Relaxed structures from a DFT study of the fcc Cu(111) / 3 atomic planes of hcp Ti(0001) / 7 atomic planes of N-terminated rock-salt TiN(111) / fcc Cu(111) junction

They can include metastable forms and reference structures, such as a clean host or a free molecule. Learned potentials proposed many of the starting structures, and made any amorphous part.

One of the parted halves (Cu65), relaxed in r2SCAN with the first 26 atoms held:
65
Lattice="8.9903 0 0 -4.4951 7.7858 0 0 0 47" pbc="T T F"
Cu 5.187 0.2 6.5
Cu 2.766 0.799 6.5
Cu 0.346 1.397 6.5
Cu 6.916 1.996 6.5
Cu 4.495 2.595 6.5
Cu 2.075 3.194 6.5
Cu -0.346 3.793 6.5
Cu 6.224 4.392 6.5
Cu 3.804 4.991 6.5
Cu 1.383 5.59 6.5
Cu -1.037 6.189 6.5
Cu -3.458 6.788 6.5
Cu 3.112 7.387 6.5
Cu 1.383 0.399 8.585
Cu 7.953 0.998 8.585
Cu 5.532 1.597 8.585
Cu 3.112 2.196 8.585
Cu 0.692 2.795 8.585
Cu -1.729 3.394 8.585
Cu 4.841 3.993 8.585
Cu 2.42 4.592 8.585
Cu 0 5.191 8.585
Cu -2.42 5.789 8.585
Cu 4.149 6.388 8.585
Cu 1.729 6.987 8.585
Cu -0.692 7.586 8.585
Cu 0.002 0 10.664
Cu 6.572 0.599 10.663
Cu 4.152 1.198 10.663
Cu 1.731 1.797 10.663
Cu -0.69 2.396 10.663
Cu 5.88 2.994 10.664
Cu 3.459 3.594 10.663
Cu 1.038 4.192 10.663
Cu -1.382 4.792 10.662
Cu 5.188 5.391 10.664
Cu 2.767 5.989 10.664
Cu 0.347 6.589 10.663
Cu -2.074 7.187 10.663
Cu 5.191 0.201 12.741
Cu 2.771 0.8 12.741
Cu 0.352 1.399 12.741
Cu 6.921 1.997 12.741
Cu 4.499 2.597 12.741
Cu 2.078 3.196 12.74
Cu -0.343 3.795 12.741
Cu 6.228 4.393 12.741
Cu 3.808 4.992 12.742
Cu 1.387 5.59 12.741
Cu -1.033 6.191 12.741
Cu -3.454 6.789 12.742
Cu 3.117 7.386 12.743
Cu 1.392 0.404 14.809
Cu 7.96 1.001 14.808
Cu 5.541 1.602 14.806
Cu 3.118 2.2 14.807
Cu 0.699 2.799 14.808
Cu -1.722 3.398 14.807
Cu 4.849 3.997 14.808
Cu 2.427 4.595 14.808
Cu 0.008 5.195 14.807
Cu -2.413 5.793 14.809
Cu 4.157 6.392 14.81
Cu 1.737 6.991 14.808
Cu -0.684 7.59 14.806

One of the parted halves (Cu65N36Ti54), relaxed in r2SCAN with the first 26 atoms held:
155
Lattice="8.9903 0 0 -4.4951 7.7858 0 0 0 47" pbc="T T F"
Cu 6.072 0.46 38.09
Cu 3.651 1.059 38.09
Cu 1.231 1.658 38.09
Cu -1.189 2.257 38.09
Cu 5.38 2.855 38.09
Cu 2.96 3.454 38.09
Cu 0.539 4.053 38.09
Cu -1.881 4.652 38.09
Cu 4.689 5.251 38.09
Cu 2.268 5.85 38.09
Cu -0.152 6.449 38.09
Cu -2.573 7.048 38.09
Cu 3.997 7.647 38.09
Cu 4.689 0.061 40.175
Cu 2.268 0.659 40.175
Cu -0.152 1.258 40.175
Cu 6.418 1.857 40.175
Cu 3.997 2.456 40.175
Cu 1.577 3.055 40.175
Cu -0.844 3.654 40.175
Cu 5.726 4.253 40.175
Cu 3.306 4.852 40.175
Cu 0.885 5.451 40.175
Cu -1.535 6.05 40.175
Cu 5.035 6.649 40.175
Cu 2.614 7.247 40.175
Ti 2.826 1.403 17.126
Ti 5.829 1.406 17.124
Ti -1.665 4.003 17.125
Ti 1.332 4.001 17.127
Ti -3.16 6.595 17.122
Ti 2.831 6.593 17.124
Ti -0.166 1.406 17.41
Ti 4.33 4.007 17.411
Ti -0.171 6.597 17.413
Ti 4.328 2.064 19.356
Ti 1.512 2.377 19.359
Ti 7.143 2.377 19.357
Ti -0.167 4.657 19.361
Ti 2.648 4.972 19.361
Ti 6.01 4.973 19.36
Ti 4.328 7.251 19.356
Ti -1.849 7.57 19.361
Ti 1.512 7.568 19.357
Ti -0.168 1.41 21.669
Ti 4.326 4.005 21.668
Ti -0.169 6.6 21.669
Ti 2.828 1.411 21.795
Ti 5.824 1.411 21.796
Ti -1.667 4.005 21.796
Ti 1.33 4.005 21.797
Ti -3.166 6.6 21.798
Ti 2.828 6.599 21.795
N 1.32 0.549 22.913
N 4.327 0.533 22.912
N 7.332 0.549 22.913
N -0.168 3.128 22.913
N 2.838 3.145 22.915
N 5.815 3.145 22.915
N -1.658 5.74 22.911
N 1.321 5.74 22.913
N 4.326 5.723 22.914
Ti 1.313 2.261 24.133
Ti 4.326 2.294 24.135
Ti 7.343 2.264 24.131
Ti -0.168 4.89 24.137
Ti 2.845 4.86 24.136
Ti 5.808 4.858 24.136
Ti -1.65 7.454 24.135
Ti 1.311 7.455 24.134
Ti 4.324 7.485 24.129
N -0.17 1.409 25.371
N 2.826 1.413 25.366
N 5.827 1.411 25.369
N -1.669 3.999 25.366
N 1.331 4.001 25.367
N 4.326 4.003 25.366
N -3.17 6.602 25.367
N -0.168 6.601 25.359
N 2.831 6.601 25.368
Ti 4.317 0.522 26.588
Ti 7.334 0.544 26.605
Ti 1.322 0.551 26.6
Ti -0.172 3.133 26.6
Ti 2.84 3.147 26.601
Ti 5.814 3.148 26.598
Ti -1.647 5.738 26.583
Ti 1.312 5.746 26.587
Ti 4.328 5.717 26.599
N 1.321 2.265 27.798
N 4.328 2.27 27.785
N 7.334 2.268 27.8
N -0.171 4.864 27.796
N 2.824 4.874 27.788
N 5.826 4.871 27.788
N -1.672 7.468 27.793
N 1.337 7.468 27.794
N 4.321 7.473 27.801
Ti 2.84 1.411 29.121
Ti 5.815 1.404 29.106
Ti -1.677 4.02 29.099
Ti 1.322 4.013 29.094
Ti -3.152 6.598 29.077
Ti -0.17 6.597 29.068
Ti 2.824 6.584 29.123
Ti -0.167 1.412 29.182
Ti 4.325 4.005 29.161
N 2.82 3.142 30.041
N 1.338 0.524 30.138
N 4.329 0.53 30.103
N -0.166 3.146 30.142
N 5.831 3.137 30.052
N 1.306 5.744 30.125
N 4.33 5.739 30.065
N 7.316 0.546 30.157
N -1.658 5.745 30.151
Cu 6.107 0.514 31.834
Cu -1.133 2.309 31.814
Cu -0.137 6.441 31.807
Cu -2.579 7.04 31.792
Cu 3.943 7.659 31.808
Cu 3.734 1.033 31.901
Cu 1.28 1.578 31.861
Cu 5.436 2.928 31.916
Cu 2.975 3.401 31.925
Cu 0.558 4.006 31.856
Cu -1.873 4.718 31.875
Cu 4.62 5.288 31.914
Cu 2.203 5.829 31.889
Cu 4.728 0.051 33.923
Cu 2.295 0.663 33.927
Cu -0.146 1.263 33.918
Cu 6.443 1.867 33.924
Cu 4.025 2.455 33.947
Cu 1.577 3.039 33.934
Cu -0.851 3.663 33.924
Cu 5.73 4.285 33.945
Cu 3.298 4.848 33.947
Cu 0.875 5.436 33.928
Cu -1.526 6.079 33.914
Cu 5.04 6.677 33.912
Cu 2.627 7.243 33.923
Cu 0.894 0.27 36.011
Cu 7.462 0.861 36.012
Cu 5.048 1.459 36.018
Cu 2.622 2.062 36.02
Cu 0.193 2.661 36.013
Cu 6.765 3.262 36.018
Cu 4.349 3.86 36.024
Cu 1.923 4.452 36.02
Cu -0.499 5.058 36.011
Cu -2.913 5.666 36.013
Cu 3.66 6.254 36.015
Cu 1.241 6.846 36.014
Cu -1.177 7.455 36.012

One of the parted halves (Cu65N36Ti54, net moment 10 μB), relaxed in r2SCAN with the first 26 atoms held:
155
Lattice="8.9903 0 0 -4.4951 7.7858 0 0 0 47" pbc="T T F"
Cu 6.072 0.46 38.09
Cu 3.651 1.059 38.09
Cu 1.231 1.658 38.09
Cu -1.189 2.257 38.09
Cu 5.38 2.855 38.09
Cu 2.96 3.454 38.09
Cu 0.539 4.053 38.09
Cu -1.881 4.652 38.09
Cu 4.689 5.251 38.09
Cu 2.268 5.85 38.09
Cu -0.152 6.449 38.09
Cu -2.573 7.048 38.09
Cu 3.997 7.647 38.09
Cu 4.689 0.061 40.175
Cu 2.268 0.659 40.175
Cu -0.152 1.258 40.175
Cu 6.418 1.857 40.175
Cu 3.997 2.456 40.175
Cu 1.577 3.055 40.175
Cu -0.844 3.654 40.175
Cu 5.726 4.253 40.175
Cu 3.306 4.852 40.175
Cu 0.885 5.451 40.175
Cu -1.535 6.05 40.175
Cu 5.035 6.649 40.175
Cu 2.614 7.247 40.175
Ti 2.81 1.445 17.112
Ti 5.807 1.439 17.113
Ti -1.684 4.042 17.113
Ti 1.313 4.032 17.113
Ti -3.183 6.632 17.112
Ti 2.812 6.635 17.113
Ti -0.18 1.442 17.403
Ti 4.319 4.036 17.404
Ti -0.177 6.63 17.406
Ti 4.314 2.069 19.363
Ti 1.523 2.424 19.364
Ti 7.105 2.426 19.358
Ti -0.18 4.663 19.364
Ti 2.61 5.021 19.36
Ti 6.018 5.021 19.366
Ti 4.314 7.26 19.361
Ti -1.885 7.616 19.359
Ti 1.524 7.616 19.365
Ti -0.177 1.441 21.656
Ti 4.317 4.036 21.654
Ti -0.177 6.631 21.656
Ti 2.819 1.442 21.803
Ti 5.816 1.442 21.806
Ti -1.676 4.036 21.804
Ti 1.322 4.036 21.805
Ti -3.174 6.631 21.806
Ti 2.82 6.63 21.804
N 1.31 0.581 22.915
N 4.318 0.563 22.914
N 7.325 0.581 22.915
N -0.177 3.158 22.915
N 2.831 3.177 22.917
N 5.805 3.177 22.916
N -1.665 5.771 22.913
N 1.311 5.771 22.914
N 4.318 5.752 22.916
Ti 1.302 2.29 24.135
Ti 4.317 2.327 24.136
Ti 7.337 2.294 24.133
Ti -0.176 4.923 24.139
Ti 2.84 4.89 24.137
Ti 5.797 4.887 24.137
Ti -1.656 7.483 24.137
Ti 1.301 7.485 24.136
Ti 4.316 7.518 24.132
N -0.178 1.439 25.372
N 2.819 1.444 25.368
N 5.819 1.441 25.371
N -1.676 4.03 25.368
N 1.323 4.032 25.369
N 4.317 4.034 25.367
N -3.178 6.632 25.369
N -0.176 6.632 25.36
N 2.823 6.631 25.37
Ti 1.314 0.582 26.599
Ti 4.309 0.551 26.589
Ti 7.329 0.575 26.605
Ti -0.179 3.161 26.6
Ti 2.834 3.179 26.601
Ti 5.805 3.179 26.598
Ti 4.321 5.746 26.599
Ti -1.654 5.77 26.583
Ti 1.304 5.777 26.588
N 1.314 2.296 27.798
N 4.321 2.301 27.786
N 7.327 2.299 27.8
N -0.178 4.894 27.797
N 2.817 4.905 27.79
N 5.819 4.901 27.789
N -1.678 7.497 27.794
N 1.33 7.498 27.796
N 4.314 7.502 27.803
Ti 2.833 1.44 29.119
Ti 5.809 1.433 29.107
Ti -1.683 4.049 29.099
Ti 1.316 4.041 29.098
Ti -3.16 6.628 29.075
Ti -0.177 6.626 29.072
Ti 2.817 6.613 29.124
Ti -0.171 1.439 29.183
Ti 4.319 4.035 29.161
N 2.813 3.172 30.04
N 1.333 0.551 30.136
N 4.323 0.56 30.102
N -0.173 3.175 30.142
N 5.825 3.167 30.055
N 1.3 5.773 30.123
N 4.325 5.769 30.067
N 7.311 0.575 30.159
N -1.663 5.774 30.155
Cu 6.092 0.519 31.831
Cu -1.147 2.31 31.809
Cu -0.151 6.445 31.811
Cu -2.589 7.045 31.791
Cu 3.931 7.663 31.807
Cu 3.721 1.041 31.902
Cu 1.268 1.581 31.864
Cu 5.422 2.936 31.916
Cu 2.962 3.41 31.926
Cu 0.544 4.007 31.863
Cu -1.885 4.721 31.873
Cu 4.608 5.296 31.914
Cu 2.188 5.835 31.889
Cu 4.72 0.054 33.923
Cu 2.287 0.665 33.927
Cu -0.156 1.267 33.917
Cu 6.434 1.87 33.922
Cu 4.017 2.459 33.947
Cu 1.57 3.042 33.936
Cu -0.86 3.665 33.923
Cu 5.721 4.289 33.945
Cu 3.289 4.852 33.947
Cu 0.867 5.439 33.93
Cu -1.535 6.081 33.914
Cu 5.032 6.682 33.911
Cu 2.618 7.246 33.922
Cu 0.889 0.272 36.011
Cu 7.458 0.863 36.011
Cu 5.044 1.461 36.017
Cu 2.619 2.064 36.021
Cu 0.188 2.662 36.013
Cu 6.76 3.263 36.018
Cu 4.344 3.861 36.025
Cu 1.919 4.454 36.021
Cu -0.504 5.059 36.011
Cu -2.918 5.668 36.013
Cu 3.656 6.256 36.015
Cu 1.236 6.848 36.014
Cu -1.182 7.456 36.012

One of the parted halves (Cu65Ti27), relaxed in r2SCAN with the first 26 atoms held:
92
Lattice="8.9903 0 0 -4.4951 7.7858 0 0 0 47" pbc="T T F"
Cu 5.187 0.2 6.5
Cu 2.766 0.799 6.5
Cu 0.346 1.397 6.5
Cu 6.916 1.996 6.5
Cu 4.495 2.595 6.5
Cu 2.075 3.194 6.5
Cu -0.346 3.793 6.5
Cu 6.224 4.392 6.5
Cu 3.804 4.991 6.5
Cu 1.383 5.59 6.5
Cu -1.037 6.189 6.5
Cu -3.458 6.788 6.5
Cu 3.112 7.387 6.5
Cu 1.383 0.399 8.585
Cu 7.953 0.998 8.585
Cu 5.532 1.597 8.585
Cu 3.112 2.196 8.585
Cu 0.692 2.795 8.585
Cu -1.729 3.394 8.585
Cu 4.841 3.993 8.585
Cu 2.42 4.592 8.585
Cu 0 5.191 8.585
Cu -2.42 5.789 8.585
Cu 4.149 6.388 8.585
Cu 1.729 6.987 8.585
Cu -0.692 7.586 8.585
Cu 6.567 0.582 10.633
Cu 4.135 1.191 10.637
Cu -0.682 2.389 10.649
Cu 5.877 2.992 10.638
Cu 1.723 1.789 10.672
Cu 3.442 3.594 10.654
Cu 1.032 4.181 10.665
Cu -1.387 4.781 10.673
Cu 5.181 5.382 10.68
Cu 2.76 5.976 10.668
Cu 0.335 6.563 10.651
Cu -2.082 7.177 10.68
Cu 4.491 7.775 10.675
Cu 5.152 0.176 12.659
Cu 6.938 1.974 12.659
Cu 4.484 2.616 12.67
Cu 3.09 7.349 12.747
Cu 2.744 0.813 12.762
Cu 0.329 1.383 12.776
Cu 2.057 3.194 12.776
Cu -0.336 3.786 12.768
Cu 6.244 4.383 12.765
Cu 3.801 4.97 12.781
Cu 1.369 5.562 12.763
Cu -1.043 6.19 12.781
Cu -3.467 6.775 12.784
Cu 5.536 1.59 14.594
Cu 3.194 2.333 14.835
Cu -1.645 3.231 14.818
Cu 1.539 6.977 14.797
Cu 1.321 0.404 14.903
Cu 7.861 0.84 14.882
Cu 0.72 2.736 14.935
Cu 4.989 3.979 14.91
Cu 2.395 4.621 14.94
Cu -0.064 5.163 14.93
Cu -2.385 5.807 14.913
Cu 4.113 6.309 14.9
Cu -0.775 7.722 14.899
Ti 5.441 1.574 17.026
Ti 2.432 1.532 17.085
Ti -2.055 4.209 17.08
Ti 0.962 4.162 17.122
Ti 2.51 6.748 17.076
Ti -3.531 6.758 17.099
Ti -0.492 1.592 17.202
Ti 3.92 4.183 17.207
Ti -0.546 6.705 17.204
Ti 3.97 2.291 19.343
Ti 6.823 2.492 19.333
Ti 1.077 7.704 19.331
Ti 1.107 2.499 19.4
Ti -0.552 4.864 19.399
Ti 2.325 5.12 19.397
Ti 5.556 5.096 19.381
Ti 3.966 7.502 19.377
Ti -2.142 7.673 19.384
Ti -0.555 1.597 21.384
Ti 3.937 4.136 21.389
Ti -0.496 6.755 21.384
Ti 2.499 1.565 21.602
Ti 5.46 1.564 21.577
Ti -2.057 4.123 21.595
Ti 0.96 4.162 21.637
Ti -3.538 6.759 21.59
Ti 2.441 6.797 21.596

One of the parted halves (Cu65Ti27, net moment 14.6 μB), relaxed in r2SCAN with the first 26 atoms held:
92
Lattice="8.9903 0 0 -4.4951 7.7858 0 0 0 47" pbc="T T F"
Cu 5.187 0.2 6.5
Cu 2.766 0.799 6.5
Cu 0.346 1.397 6.5
Cu 6.916 1.996 6.5
Cu 4.495 2.595 6.5
Cu 2.075 3.194 6.5
Cu -0.346 3.793 6.5
Cu 6.224 4.392 6.5
Cu 3.804 4.991 6.5
Cu 1.383 5.59 6.5
Cu -1.037 6.189 6.5
Cu -3.458 6.788 6.5
Cu 3.112 7.387 6.5
Cu 1.383 0.399 8.585
Cu 7.953 0.998 8.585
Cu 5.532 1.597 8.585
Cu 3.112 2.196 8.585
Cu 0.692 2.795 8.585
Cu -1.729 3.394 8.585
Cu 4.841 3.993 8.585
Cu 2.42 4.592 8.585
Cu 0 5.191 8.585
Cu -2.42 5.789 8.585
Cu 4.149 6.388 8.585
Cu 1.729 6.987 8.585
Cu -0.692 7.586 8.585
Cu 6.565 0.58 10.631
Cu 4.133 1.189 10.637
Cu -0.681 2.389 10.646
Cu 5.876 2.992 10.636
Cu 1.725 1.785 10.679
Cu 3.439 3.594 10.651
Cu 1.033 4.18 10.666
Cu -1.39 4.779 10.674
Cu 5.181 5.38 10.678
Cu 2.759 5.978 10.671
Cu 0.335 6.56 10.652
Cu -2.081 7.177 10.682
Cu 4.489 7.773 10.675
Cu 6.939 1.97 12.648
Cu 5.147 0.174 12.656
Cu 4.475 2.619 12.661
Cu 2.749 0.805 12.786
Cu 0.327 1.379 12.775
Cu 2.054 3.19 12.782
Cu -0.334 3.787 12.764
Cu 6.234 4.377 12.772
Cu 3.796 4.967 12.777
Cu 1.372 5.56 12.769
Cu -1.039 6.187 12.784
Cu -3.466 6.769 12.774
Cu 3.09 7.357 12.758
Cu 5.526 1.606 14.565
Cu 3.188 2.326 14.836
Cu -1.648 3.231 14.783
Cu 1.536 6.988 14.785
Cu 1.313 0.379 14.888
Cu 7.852 0.85 14.94
Cu 0.708 2.707 14.932
Cu -0.051 5.157 14.944
Cu -2.373 5.788 14.895
Cu 4.106 6.313 14.868
Cu 4.971 3.986 14.959
Cu 2.401 4.614 14.95
Cu -0.772 7.706 14.967
Ti 5.438 1.481 16.991
Ti 2.507 6.66 17.049
Ti 2.431 1.459 17.061
Ti -2.052 4.139 17.053
Ti 0.962 4.089 17.099
Ti -3.532 6.681 17.064
Ti -0.48 1.522 17.316
Ti 3.909 4.102 17.315
Ti -0.547 6.624 17.311
Ti 3.962 2.125 19.37
Ti 1.177 2.47 19.404
Ti 6.753 2.463 19.359
Ti -0.547 4.703 19.402
Ti 2.251 5.076 19.403
Ti 5.642 5.063 19.39
Ti 3.957 7.327 19.388
Ti -2.23 7.651 19.392
Ti 1.152 7.659 19.361
Ti -0.542 1.502 21.339
Ti 3.949 4.077 21.343
Ti -0.529 6.674 21.341
Ti 2.466 1.489 21.684
Ti 5.458 1.485 21.658
Ti -2.043 4.075 21.678
Ti 0.959 4.084 21.697
Ti -3.538 6.68 21.684
Ti 2.452 6.686 21.68

One of the parted halves (Cu65N36Ti27), relaxed in r2SCAN with the first 26 atoms held:
128
Lattice="8.9903 0 0 -4.4951 7.7858 0 0 0 47" pbc="T T F"
Cu 6.072 0.46 38.09
Cu 3.651 1.059 38.09
Cu 1.231 1.658 38.09
Cu -1.189 2.257 38.09
Cu 5.38 2.855 38.09
Cu 2.96 3.454 38.09
Cu 0.539 4.053 38.09
Cu -1.881 4.652 38.09
Cu 4.689 5.251 38.09
Cu 2.268 5.85 38.09
Cu -0.152 6.449 38.09
Cu -2.573 7.048 38.09
Cu 3.997 7.647 38.09
Cu 4.689 0.061 40.175
Cu 2.268 0.659 40.175
Cu -0.152 1.258 40.175
Cu 6.418 1.857 40.175
Cu 3.997 2.456 40.175
Cu 1.577 3.055 40.175
Cu -0.844 3.654 40.175
Cu 5.726 4.253 40.175
Cu 3.306 4.852 40.175
Cu 0.885 5.451 40.175
Cu -1.535 6.05 40.175
Cu 5.035 6.649 40.175
Cu 2.614 7.247 40.175
N 1.396 0.597 23.15
N 4.395 0.597 23.148
N 2.896 3.191 23.148
N 5.894 3.191 23.149
N -1.599 5.786 23.148
N 1.399 5.787 23.148
N 4.394 5.787 23.148
N 7.392 0.597 23.152
N -0.1 3.19 23.151
Ti 1.399 2.327 23.905
Ti 4.394 2.328 23.902
Ti 7.391 2.326 23.906
Ti -0.1 4.921 23.898
Ti 2.897 4.92 23.902
Ti 5.891 4.921 23.9
Ti -1.599 7.518 23.897
Ti 1.398 7.517 23.901
Ti 4.394 7.516 23.905
N -0.101 1.461 25.449
N 2.894 1.463 25.442
N 5.894 1.463 25.445
N -1.599 4.054 25.443
N 1.4 4.055 25.443
N 4.393 4.056 25.439
N -3.1 6.651 25.443
N -0.1 6.652 25.439
N 2.897 6.652 25.445
Ti -1.6 5.786 26.548
Ti 1.4 0.599 26.568
Ti 4.395 0.597 26.556
Ti 7.393 0.594 26.577
Ti -0.103 3.19 26.571
Ti 2.897 3.192 26.569
Ti 5.89 3.192 26.566
Ti 1.4 5.783 26.557
Ti 4.395 5.786 26.567
N 1.387 2.318 27.796
N 4.398 2.32 27.783
N 7.401 2.32 27.801
N -0.103 4.918 27.788
N 2.891 4.928 27.784
N 5.899 4.924 27.784
N -1.601 7.517 27.786
N 1.403 7.52 27.791
N 4.392 7.524 27.8
Ti 2.908 1.461 29.119
Ti 5.885 1.461 29.116
Ti -1.607 4.07 29.104
Ti 1.395 4.059 29.114
Ti 4.393 4.058 29.126
Ti -3.088 6.649 29.087
Ti -0.102 6.649 29.063
Ti 2.892 6.638 29.131
Ti -0.094 1.46 29.155
N 2.892 3.194 30.032
N 1.41 0.572 30.13
N 4.397 0.581 30.106
N -0.101 3.197 30.135
N 5.896 3.194 30.057
N 1.376 5.796 30.105
N 4.403 5.788 30.06
N 7.382 0.598 30.161
N -1.586 5.796 30.156
Cu 6.089 0.518 31.819
Cu -1.136 2.3 31.79
Cu -0.153 6.446 31.81
Cu -2.582 7.051 31.804
Cu 3.928 7.661 31.824
Cu 3.729 1.05 31.897
Cu 1.278 1.579 31.867
Cu 5.438 2.943 31.909
Cu 2.976 3.416 31.923
Cu 0.555 3.997 31.875
Cu -1.87 4.72 31.868
Cu 4.622 5.303 31.911
Cu 2.189 5.834 31.894
Cu 4.722 0.053 33.919
Cu 2.295 0.666 33.929
Cu -0.15 1.269 33.917
Cu 6.439 1.868 33.916
Cu 4.025 2.461 33.944
Cu 1.579 3.042 33.938
Cu -0.857 3.66 33.921
Cu 5.726 4.289 33.942
Cu 3.295 4.855 33.944
Cu 0.868 5.437 33.932
Cu -1.532 6.078 33.917
Cu 5.034 6.683 33.915
Cu 2.617 7.247 33.925
Cu 0.893 0.272 36.012
Cu 7.46 0.863 36.01
Cu 5.047 1.46 36.014
Cu 2.623 2.064 36.021
Cu 0.192 2.662 36.013
Cu 6.763 3.262 36.016
Cu 4.347 3.861 36.023
Cu 1.922 4.454 36.021
Cu -0.502 5.057 36.011
Cu -2.916 5.667 36.013
Cu 3.657 6.256 36.016
Cu 1.237 6.847 36.015
Cu -1.179 7.455 36.012

One of the parted halves (Cu65N36Ti54), relaxed in r2SCAN with the first 26 atoms held:
155
Lattice="8.9903 0 0 -4.4951 7.7858 0 0 0 47" pbc="T T F"
Cu 5.187 0.2 6.5
Cu 2.766 0.799 6.5
Cu 0.346 1.397 6.5
Cu 6.916 1.996 6.5
Cu 4.495 2.595 6.5
Cu 2.075 3.194 6.5
Cu -0.346 3.793 6.5
Cu 6.224 4.392 6.5
Cu 3.804 4.991 6.5
Cu 1.383 5.59 6.5
Cu -1.037 6.189 6.5
Cu -3.458 6.788 6.5
Cu 3.112 7.387 6.5
Cu 1.383 0.399 8.585
Cu 7.953 0.998 8.585
Cu 5.532 1.597 8.585
Cu 3.112 2.196 8.585
Cu 0.692 2.795 8.585
Cu -1.729 3.394 8.585
Cu 4.841 3.993 8.585
Cu 2.42 4.592 8.585
Cu 0 5.191 8.585
Cu -2.42 5.789 8.585
Cu 4.149 6.388 8.585
Cu 1.729 6.987 8.585
Cu -0.692 7.586 8.585
Cu 6.565 0.58 10.636
Cu 4.134 1.188 10.638
Cu 5.877 2.991 10.634
Cu 3.44 3.595 10.65
Cu 1.722 1.787 10.674
Cu -0.683 2.389 10.651
Cu 1.031 4.182 10.665
Cu -1.388 4.781 10.669
Cu 5.181 5.383 10.677
Cu 2.758 5.978 10.673
Cu 0.335 6.562 10.653
Cu -2.082 7.177 10.681
Cu 4.488 7.774 10.679
Cu 5.15 0.17 12.665
Cu 6.931 1.966 12.661
Cu 4.48 2.618 12.659
Cu 2.743 0.811 12.77
Cu 0.324 1.383 12.782
Cu 2.052 3.197 12.768
Cu -0.339 3.787 12.766
Cu 6.242 4.381 12.756
Cu 3.802 4.973 12.778
Cu 1.37 5.564 12.774
Cu -1.041 6.188 12.783
Cu -3.464 6.777 12.785
Cu 3.089 7.351 12.767
Cu 5.501 1.589 14.589
Cu 3.178 2.342 14.814
Cu -1.658 3.218 14.795
Cu 1.526 6.977 14.825
Cu 1.312 0.414 14.912
Cu 7.838 0.843 14.918
Cu 0.712 2.742 14.932
Cu 4.99 3.977 14.904
Cu 2.423 4.634 14.934
Cu -0.054 5.146 14.939
Cu -2.372 5.788 14.898
Cu 4.14 6.319 14.902
Cu -0.793 7.712 14.924
Ti 5.555 1.537 17.027
Ti 2.528 1.511 17.076
Ti 1.057 4.141 17.111
Ti -1.953 4.184 17.07
Ti -3.437 6.739 17.091
Ti 2.597 6.729 17.075
Ti -0.395 1.559 17.235
Ti 4.018 4.167 17.235
Ti -0.445 6.693 17.235
Ti 4.065 2.222 19.317
Ti 6.883 2.498 19.314
Ti 5.709 5.099 19.342
Ti 4.056 7.42 19.344
Ti -2.097 7.691 19.345
Ti 1.217 7.703 19.318
Ti 1.241 2.504 19.357
Ti -0.451 4.802 19.355
Ti 2.386 5.116 19.356
Ti -0.438 1.55 21.665
Ti 4.053 4.142 21.666
Ti -0.437 6.736 21.665
Ti 2.559 1.547 21.781
Ti 5.554 1.547 21.772
Ti -1.938 4.142 21.78
Ti 1.059 4.143 21.79
Ti -3.436 6.738 21.78
Ti 2.558 6.739 21.781
N 1.05 0.688 22.889
N 4.058 0.67 22.886
N 7.063 0.689 22.886
N -0.44 3.266 22.89
N 2.569 3.282 22.89
N 5.544 3.282 22.886
N -1.927 5.878 22.888
N 1.05 5.879 22.89
N 4.056 5.861 22.888
Ti 1.045 2.404 24.119
Ti 4.057 2.428 24.115
Ti 7.067 2.404 24.115
Ti -0.439 5.024 24.119
Ti 2.573 4.999 24.119
Ti 5.54 4.999 24.115
Ti -1.922 7.594 24.116
Ti 1.045 7.595 24.115
Ti 4.056 7.619 24.116
N 2.559 1.546 25.349
N 5.555 1.547 25.348
N -1.937 4.142 25.349
N -3.435 6.737 25.348
N 2.559 6.738 25.349
N -0.439 1.546 25.353
N 1.06 4.142 25.35
N 4.057 4.141 25.353
N -0.438 6.738 25.353
Ti 1.054 0.683 26.585
Ti 4.057 0.672 26.585
Ti 7.06 0.684 26.585
Ti -0.438 3.268 26.585
Ti 2.565 3.279 26.585
Ti 5.549 3.279 26.585
Ti -1.931 5.874 26.585
Ti 1.053 5.874 26.584
Ti 4.057 5.863 26.585
N 1.061 2.412 27.702
N 4.057 2.411 27.702
N 7.053 2.412 27.701
N -0.438 5.006 27.702
N 2.558 5.007 27.702
N 5.556 5.007 27.702
N -1.937 7.602 27.702
N 1.061 7.602 27.702
N 4.057 7.601 27.702
Ti -0.439 1.546 29.246
Ti 2.558 1.546 29.242
Ti 5.555 1.546 29.241
Ti -1.937 4.142 29.241
Ti 1.06 4.142 29.242
Ti 4.056 4.142 29.246
Ti -3.436 6.737 29.242
Ti -0.439 6.737 29.246
Ti 2.558 6.737 29.241
N 1.06 0.681 29.996
N 4.056 0.682 29.996
N 7.053 0.681 29.996
N -0.439 3.277 29.996
N 2.558 3.276 29.997
N 5.555 3.276 29.996
N -1.937 5.872 29.996
N 1.06 5.872 29.996
N 4.057 5.872 29.996
